Relaxed point defects in ZrGaCo (P-62m)

Each is one defect in a periodic cell, named by the atoms that it adds and removes. Nearby atoms may have rearranged, and its site needn't be the most stable one. Unless it was free, the lattice is the bulk crystal's, which may come from another functional.

One interstitial H atom (Co6Ga6HZr6, net moment 2.4 μB), relaxed in r2SCAN with the lattice free:
19
Lattice="0 0 6.6265 3.5032 6.0678 0 -7.0065 0 0" pbc="T T T"
Co 0.049 4.049 0.016
Co -6.958 0.004 1.625
Zr -2.75 0.011 1.625
Zr -5.552 2.425 1.625
Zr -2.061 3.644 1.625
Co 0.049 4.049 3.233
Ga -0.871 1.617 3.272
Co -3.454 2.027 3.293
Ga -4.391 4.468 3.272
Ga -1.597 6.062 3.272
Co -6.958 0.004 4.938
Zr -2.734 0.038 4.938
Zr -5.537 2.397 4.938
Zr -2.092 3.645 4.938
H 0.049 4.049 4.938
Ga -0.871 1.617 6.604
Co -3.454 2.027 6.583
Ga -4.391 4.468 6.604
Ga -1.597 6.062 6.604
